Relaxed surfaces of Sn2Se2BN (P21)

Miller indices refer to the conventional cell with roughly a = 26.4 Å, b = 4.2 Å, c = 4.9 Å, beta = 91.1°. A slab's termination, or an adsorbate's site, needn't be the most stable one. Unless it was free, the lattice is the bulk crystal's, which may come from another functional.

A (100) slab (4 B, 4 N, 8 Se and 8 Sn atoms), relaxed in r2SCAN+rVV10 with the first 10 atoms held:
24
Lattice="4.2431 0 0 0 4.9476 0 0 0 37.2615" pbc="T T F"
Sn 1.086 2.696 12.611
Se 3.208 4.456 12.987
Se 1.086 1.979 15.281
Sn 3.208 0.217 15.662
Sn 1.086 3.763 18.146
Se 3.208 2.001 18.526
Se 1.086 4.472 20.821
Sn 3.208 1.283 21.196
Sn 1.086 2.638 23.744
Se 3.208 4.438 24.04
Sn 1.086 3.829 7.121
Se 3.208 2.037 7.411
Se 1.086 4.504 9.744
Sn 3.208 1.351 10.068
Se 1.087 1.962 26.415
Sn 3.209 0.153 26.666
B 2.305 1.022 30.119
N 3.724 1.021 30.111
B 0.186 2.259 30.118
N 1.603 2.258 30.137
B 2.306 3.494 30.117
N 3.724 3.494 30.121
B 0.185 4.731 30.111
N 1.602 4.732 30.107

A (100) slab (4 B, 4 N, 8 Se and 8 Sn atoms), relaxed in r2SCAN+rVV10:
24
Lattice="4.2431 0 0 0 4.9476 0 0 0 38.1737" pbc="T T F"
Sn 1.087 4.292 7.201
Se 3.208 2.496 7.482
Se 1.088 0.014 9.822
Sn 3.209 1.809 10.134
Sn 1.088 3.096 12.753
Se 3.209 4.898 13.034
Se 1.088 2.427 15.418
Sn 3.21 0.613 15.658
B 0.099 0.377 19.079
N 1.517 0.377 19.066
B 2.22 1.614 19.085
N 3.638 1.613 19.057
B 0.099 2.85 19.089
N 1.516 2.85 19.117
B 2.22 4.087 19.094
N 3.638 4.087 19.107
Sn 1.088 3.85 22.515
Se 3.21 2.036 22.756
Se 1.088 4.514 25.14
Sn 3.209 1.367 25.421
Sn 1.088 2.655 28.04
Se 3.21 4.45 28.351
Se 1.087 1.968 30.691
Sn 3.208 0.172 30.973
